Relaxed surfaces of K2HfSi3O9 (P63/m)

Miller indices refer to the conventional cell with roughly a = 6.9 Å, c = 10.2 Å. A slab's termination, or an adsorbate's site, needn't be the most stable one. Unless it was free, the lattice is the bulk crystal's, which may come from another functional.

A (10-10) slab with OH added as an adsorbate (1 H, 4 Hf, 8 K, 37 O and 12 Si atoms, net moment 1 μB), relaxed in r2SCAN with the first 30 atoms held:
62
Lattice="6.9134 0 0 0 10.1964 0 0 0 27.3493" pbc="T T F"
O 5.214 7.647 6.756
O 0.065 2.549 7.405
Si 3.812 7.647 7.413
K 0 5.662 7.457
K 0 9.632 7.457
O 2.988 6.322 7.735
O 2.988 8.972 7.735
O 4.751 1.198 8.169
O 4.751 3.9 8.169
Si 5.572 2.549 8.338
Si 1.029 2.549 8.772
O 1.824 1.181 8.975
O 1.824 3.917 8.975
Hf 3.504 0.048 9.322
Hf 3.504 5.05 9.322
O 5.14 6.291 9.584
O 5.14 9.003 9.584
O 6.554 2.549 9.732
O 0.409 7.647 9.912
Si 5.707 7.647 10.204
O 2.518 6.271 10.699
O 2.518 9.023 10.699
Si 1.728 7.647 10.887
O 4.048 1.179 10.963
O 4.048 3.92 10.963
K 6.865 0.579 11.574
K 6.865 4.519 11.574
Si 3.805 2.549 11.745
O 5.507 7.647 11.836
O 2.29 2.549 12.399
O 1.165 7.619 12.45
O 4.853 2.584 13.027
Si 6.563 7.623 13.107
K 3.477 5.682 13.24
K 3.538 9.613 13.256
O 6.292 6.246 13.877
O 6.34 8.99 13.896
Si 1.712 2.561 13.955
O 0.892 1.202 14.131
O 0.931 3.947 14.12
Si 4.647 2.495 14.659
O 3.026 2.576 14.942
O 3.824 7.659 15.091
O 5.115 1.067 15.189
O 5.271 3.787 15.37
Hf 6.866 5.123 15.528
Hf 6.842 10.171 15.521
O 1.609 6.318 15.81
O 1.643 9.05 15.84
Si 2.42 7.673 16.03
Si 4.796 7.644 16.493
O 5.589 6.272 16.661
O 5.633 8.981 16.696
O 0.52 1.254 17.03
O 0.651 3.944 17.093
K 3.344 4.622 17.239
K 3.361 0.535 17.282
O 3.374 7.649 17.409
Si 0.018 2.607 17.718
O 5.257 2.728 17.798
O 0.365 2.478 19.332
H 0.221 3.283 19.835

A (10-10) slab (4 Hf, 8 K, 36 O and 12 Si atoms), relaxed in r2SCAN with the first 30 atoms held:
60
Lattice="6.9134 0 0 0 10.1964 0 0 0 27.3493" pbc="T T F"
O 5.214 7.647 6.756
O 0.065 2.549 7.405
Si 3.812 7.647 7.413
K 0 5.662 7.457
K 0 9.632 7.457
O 2.988 6.322 7.735
O 2.988 8.972 7.735
O 4.751 1.198 8.169
O 4.751 3.9 8.169
Si 5.572 2.549 8.338
Si 1.029 2.549 8.772
O 1.824 1.181 8.975
O 1.824 3.917 8.975
Hf 3.504 0.048 9.322
Hf 3.504 5.05 9.322
O 5.14 6.291 9.584
O 5.14 9.003 9.584
O 6.554 2.549 9.732
O 0.409 7.647 9.912
Si 5.707 7.647 10.204
O 2.518 6.271 10.699
O 2.518 9.023 10.699
Si 1.728 7.647 10.887
O 4.048 1.179 10.963
O 4.048 3.92 10.963
K 6.865 0.579 11.574
K 6.865 4.519 11.574
Si 3.805 2.549 11.745
O 5.507 7.647 11.836
O 2.29 2.549 12.399
O 1.171 7.577 12.448
O 4.869 2.629 13.029
Si 6.565 7.602 13.1
K 3.439 5.696 13.238
K 3.501 9.555 13.229
O 6.255 6.225 13.859
O 6.397 8.974 13.877
Si 1.731 2.608 13.971
O 0.992 4.024 14.126
O 0.888 1.269 14.188
Si 4.641 2.342 14.632
O 3.072 2.697 14.929
O 4.931 0.829 15.011
O 3.713 7.692 15.103
O 5.567 3.347 15.527
Hf 0.006 5.178 15.544
Hf 6.797 10.165 15.53
O 1.5 6.434 15.926
O 1.627 9.163 15.985
Si 2.372 7.767 16.115
O 5.402 6.131 16.527
Si 4.742 7.58 16.456
O 5.684 8.841 16.664
O 0.005 1.394 16.935
Si 6.183 2.823 17.143
O 0.39 4.014 17.177
O 3.374 7.666 17.447
K 3.659 0.509 17.588
K 3.135 4.612 17.685
O 4.912 2.794 18.058

A (10-10) slab with OH added as an adsorbate (1 H, 4 Hf, 8 K, 37 O and 12 Si atoms, net moment 1 μB), relaxed in HSE06+D4 with the first 30 atoms held:
62
Lattice="6.9134 0 0 0 10.1964 0 0 0 27.3493" pbc="T T F"
O 5.214 7.647 6.756
O 0.065 2.549 7.405
Si 3.812 7.647 7.413
K 0 5.662 7.457
K 0 9.632 7.457
O 2.988 6.322 7.735
O 2.988 8.972 7.735
O 4.751 1.198 8.169
O 4.751 3.9 8.169
Si 5.572 2.549 8.338
Si 1.029 2.549 8.772
O 1.824 1.181 8.975
O 1.824 3.917 8.975
Hf 3.504 0.048 9.322
Hf 3.504 5.05 9.322
O 5.14 6.291 9.584
O 5.14 9.003 9.584
O 6.554 2.549 9.732
O 0.409 7.647 9.912
Si 5.707 7.647 10.204
O 2.518 6.271 10.699
O 2.518 9.023 10.699
Si 1.728 7.647 10.887
O 4.048 1.179 10.963
O 4.048 3.92 10.963
K 6.865 0.579 11.574
K 6.865 4.519 11.574
Si 3.805 2.549 11.745
O 5.507 7.647 11.836
O 2.29 2.549 12.399
O 1.167 7.632 12.445
O 4.854 2.572 13.019
Si 6.568 7.634 13.1
K 3.5 5.692 13.221
K 3.537 9.606 13.242
O 6.309 6.261 13.868
O 6.337 9.004 13.876
Si 1.715 2.557 13.951
O 0.903 1.195 14.124
O 0.928 3.935 14.117
Si 4.648 2.518 14.648
O 3.027 2.567 14.935
O 3.811 7.65 15.075
O 5.145 1.114 15.21
O 5.241 3.834 15.325
Hf 6.857 5.12 15.509
Hf 6.845 10.174 15.505
O 1.608 6.305 15.809
O 1.632 9.032 15.82
Si 2.412 7.662 16.013
Si 4.789 7.644 16.468
O 5.587 6.279 16.643
O 5.618 8.985 16.662
O 0.552 1.233 17.025
O 0.628 3.925 17.065
K 3.353 4.617 17.236
K 3.357 0.513 17.276
O 3.371 7.647 17.387
Si 0.081 2.58 17.733
O 5.31 2.67 17.901
O 0.527 2.473 19.319
H 0.394 3.271 19.831
